Trigonal Cr4WC4N from first principles

Cr4WC4N was built from Ti4WC4N (R-3m; itself a constructed crystal) by replacing Ti by Cr.

Structure relaxed by r2SCAN in our DFT code. Also run on that structure: the hybrid HSE06 (our DFT code). Relaxed separately: PBEsol (our DFT code).

Computing times, on virtual CPUs of a shared AMD EPYC server
Method | k-points | One run
r2SCAN (our DFT code) | 11×11×11 | 86 s on 2 CPUs
r2SCAN (VASP) | 11×11×11 | not given
PBEsol (our DFT code) | 11×11×11 | 2 min on 1 CPU
TM (VASP) | 11×11×11 | not given
rSCAN (VASP) | 11×11×11 | not given
HSE06 (our DFT code) | 10×10×10 | 85 s on 16 CPUs
PBEsol+DMFT (w2dynamics) | 14×14×14 | not given
One run is the wall time to compute the 10-atom cell from scratch, at fixed geometry with those k-points, plus any analysis of its bands, orbitals and charges, which differs between methods. DMFT's k-points and times are for primitive cells, which can have fewer atoms, and one run covers its bands and all the iterations of its loop.

r2SCAN tends to overstate a metal's moments. The formation energy's elemental references include diamond-cubic C. HSE06 tends to make a metal's bands too wide and its moments too large, so a GGA is often nearer to measurement. The density of states is a broadened average over interpolated bands, and can be 20% or more from the value at the Fermi level itself. Bulk Cr4WC4N was computed with parallel spins. At its relaxed geometry under PBEsol, the lower of two antiparallel starts ends within 15 meV per magnetic atom, so the true order is left open. That test may not hold for r2SCAN, which finds much larger moments.

The crystal is trigonal (R-3m). Its primitive cell in fractional coordinates:
a, b, c = 2.997, 2.997, 12.142 Å; α, β, γ = 97.09°, 90°, 120°
C 0.8989 0.7978 0.6968
C 0.1011 0.2022 0.3032
C 0.7019 0.4037 0.1056
C 0.2981 0.5963 0.8944
N 0.5 0 0.5
Cr 0.7994 0.5989 0.3983
Cr 0.2006 0.4011 0.6017
Cr 0.5985 0.1971 0.7956
Cr 0.4015 0.8029 0.2044
W 0 0 0

Property | Method and value
Formation energy (eV/atom) | r2SCAN gives −0.060, PBEsol gives 0.005
Spin moment per atom (μB) | r2SCAN gives 0.89, HSE06 gives 0.91, PBEsol gives 0.43
Volume per atom (Å³) | r2SCAN gives 9.35, PBEsol gives 8.70
Density of states at E_F (states/eV per atom) | r2SCAN gives 0.52, HSE06 gives 0.31, PBEsol gives 0.80

It has no band gap in r2SCAN. It has none in HSE06 either. Dynamical mean-field theory (PBEsol+DMFT in w2dynamics; U = 5.7 eV and J = 0.7 eV on Cr d; a static U of 6 eV on N p) describes the paramagnet at 600 K. Such results depend on U and J, and some true Mott insulators stay metals. The paramagnet is a bad metal, in which d electrons of Cr scatter too strongly to form quasiparticles, so it has no mass enhancement. It has unscreened d moments of up to 2.0 μB.

At 0 K, the machine-learned potential SevenNet-0 finds it unstable, with imaginary vibration at the zone centre (down to 235i cm⁻¹).